Relaxed structures: BaSrBiAt

In BaSrBiAt, one Sr atom in 7 was replaced by Na, K or Ca. All runs used one cell of 28 atoms, in which the atoms and the lattice relaxed.

BaSrBiAt (R3m), relaxed in r2SCAN (our DFT code):
{"group": "R3m", "cell": {"a": 5.056, "c": 24.846}, "sites": [["At", "3a", 0, 0, 0.7669], ["Ba", "3a", 0, 0, 0.0006], ["Bi", "3a", 0, 0, 0.2592], ["Sr", "3a", 0, 0, 0.5268]]}

BaSrBiAt (R3m), relaxed in PBEsol (our DFT code):
{"group": "R3m", "cell": {"a": 4.984, "c": 24.249}, "sites": [["At", "3a", 0, 0, 0.233], ["Ba", "3a", 0, 0, 0.9984], ["Bi", "3a", 0, 0, 0.7406], ["Sr", "3a", 0, 0, 0.4745]]}

BaSrBiAt (R3m), relaxed in optB88-vdW (CP2K):
{"group": "R3m", "cell": {"a": 5.08, "c": 24.969}, "sites": [["At", "3a", 0, 0, 0.7674], ["Ba", "3a", 0, 0, 0.0011], ["Bi", "3a", 0, 0, 0.2587], ["Sr", "3a", 0, 0, 0.5262]]}

Na substituting for Sr in BaSrBiAt (R3m), 1 in 7, spin-polarized, relaxed in r2SCAN (our DFT code):
{"group": "R3", "cell": {"a": 13.318, "c": 24.949}, "sites": [["At", "3a", 0, 0, 0.4806], ["At", "9b", 0.0483, 0.2445, 0.1469], ["At", "9b", 0.1429, 0.7137, 0.4812], ["Ba", "3a", 0, 0, 0.7147], ["Ba", "9b", 0.0472, 0.2388, 0.3815], ["Ba", "9b", 0.144, 0.7143, 0.7167], ["Bi", "3a", 0, 0, 0.9729], ["Bi", "9b", 0.0502, 0.2389, 0.6399], ["Bi", "9b", 0.1418, 0.7144, 0.9732], ["Na", "3a", 0, 0, 0.2507], ["Sr", "9b", 0.0469, 0.2393, 0.9062], ["Sr", "9b", 0.1449, 0.717, 0.2397]]}

Na substituting for Sr in BaSrBiAt (R3m), 1 in 7, spin-polarized, relaxed in PBEsol (our DFT code):
{"group": "R3", "cell": {"a": 13.112, "c": 24.402}, "sites": [["At", "3a", 0, 0, 0.4807], ["At", "9b", 0.048, 0.2435, 0.1473], ["At", "9b", 0.1434, 0.7145, 0.4811], ["Ba", "3a", 0, 0, 0.7159], ["Ba", "9b", 0.0465, 0.2377, 0.3823], ["Ba", "9b", 0.1441, 0.7142, 0.718], ["Bi", "3a", 0, 0, 0.9731], ["Bi", "9b", 0.0498, 0.2388, 0.6399], ["Bi", "9b", 0.1404, 0.714, 0.9735], ["Na", "3a", 0, 0, 0.25], ["Sr", "9b", 0.0479, 0.2392, 0.9048], ["Sr", "9b", 0.1444, 0.7166, 0.238]]}

K substituting for Sr in BaSrBiAt (R3m), 1 in 7, spin-polarized, relaxed in r2SCAN (our DFT code):
{"group": "R3", "cell": {"a": 13.374, "c": 25.003}, "sites": [["At", "3a", 0, 0, 0.3761], ["At", "9b", 0.0472, 0.8103, 0.0419], ["At", "9b", 0.1333, 0.416, 0.3773], ["Ba", "3a", 0, 0, 0.1418], ["Ba", "9b", 0.0506, 0.8118, 0.8061], ["Ba", "9b", 0.1446, 0.4293, 0.143], ["Bi", "3a", 0, 0, 0.882], ["Bi", "9b", 0.0498, 0.8055, 0.5495], ["Bi", "9b", 0.1438, 0.4287, 0.8831], ["K", "3a", 0, 0, 0.6263], ["Sr", "9b", 0.0477, 0.8107, 0.2828], ["Sr", "9b", 0.1415, 0.4295, 0.6161]]}

K substituting for Sr in BaSrBiAt (R3m), 1 in 7, spin-polarized, relaxed in PBEsol (our DFT code):
{"group": "R3", "cell": {"a": 13.162, "c": 24.472}, "sites": [["At", "3a", 0, 0, 0.1956], ["At", "9b", 0.0509, 0.2514, 0.8608], ["At", "9b", 0.144, 0.7143, 0.1961], ["Ba", "3a", 0, 0, 0.4308], ["Ba", "9b", 0.0485, 0.2363, 0.096], ["Ba", "9b", 0.1455, 0.7175, 0.4334], ["Bi", "3a", 0, 0, 0.6896], ["Bi", "9b", 0.0479, 0.2379, 0.3551], ["Bi", "9b", 0.1379, 0.7166, 0.6889], ["K", "3a", 0, 0, 0.9452], ["Sr", "9b", 0.0463, 0.2373, 0.6205], ["Sr", "9b", 0.1432, 0.714, 0.9537]]}

Ca substituting for Sr in BaSrBiAt (R3m), 1 in 7, relaxed in r2SCAN (our DFT code):
{"group": "R3", "cell": {"a": 13.34, "c": 24.785}, "sites": [["At", "3a", 0, 0, 0.8046], ["At", "9b", 0.0473, 0.8087, 0.4714], ["At", "9b", 0.1454, 0.4327, 0.8038], ["Ba", "3a", 0, 0, 0.5709], ["Ba", "9b", 0.0454, 0.8085, 0.2381], ["Ba", "9b", 0.1411, 0.4275, 0.5703], ["Bi", "3a", 0, 0, 0.3137], ["Bi", "9b", 0.0465, 0.8121, 0.9797], ["Bi", "9b", 0.1437, 0.428, 0.3125], ["Ca", "3a", 0, 0, 0.0366], ["Sr", "9b", 0.0496, 0.8103, 0.7119], ["Sr", "9b", 0.1418, 0.4269, 0.0456]]}

Ca substituting for Sr in BaSrBiAt (R3m), 1 in 7, relaxed in PBEsol (our DFT code):
{"group": "R3", "cell": {"a": 13.148, "c": 24.199}, "sites": [["At", "3a", 0, 0, 0.8046], ["At", "9b", 0.0477, 0.809, 0.4713], ["At", "9b", 0.1468, 0.4347, 0.8033], ["Ba", "3a", 0, 0, 0.5699], ["Ba", "9b", 0.0452, 0.808, 0.237], ["Ba", "9b", 0.1409, 0.4277, 0.5693], ["Bi", "3a", 0, 0, 0.3134], ["Bi", "9b", 0.0462, 0.812, 0.9796], ["Bi", "9b", 0.1438, 0.428, 0.3123], ["Ca", "3a", 0, 0, 0.039], ["Sr", "9b", 0.0495, 0.8103, 0.7133], ["Sr", "9b", 0.1421, 0.4272, 0.0468]]}

Ca substituting for Sr in BaSrBiAt (R3m), 1 in 7, relaxed in optB88-vdW (CP2K):
{"group": "R3", "cell": {"a": 13.398, "c": 24.919}, "sites": [["At", "3a", 0, 0, 0.1959], ["At", "9b", 0.046, 0.2338, 0.8635], ["At", "9b", 0.1421, 0.7141, 0.1958], ["Ba", "3a", 0, 0, 0.4297], ["Ba", "9b", 0.0467, 0.2391, 0.0969], ["Ba", "9b", 0.1417, 0.7119, 0.4292], ["Bi", "3a", 0, 0, 0.6859], ["Bi", "9b", 0.049, 0.2386, 0.3537], ["Bi", "9b", 0.1454, 0.713, 0.6864], ["Ca", "3a", 0, 0, 0.9623], ["Sr", "9b", 0.0482, 0.2396, 0.6206], ["Sr", "9b", 0.1437, 0.7161, 0.9542]]}
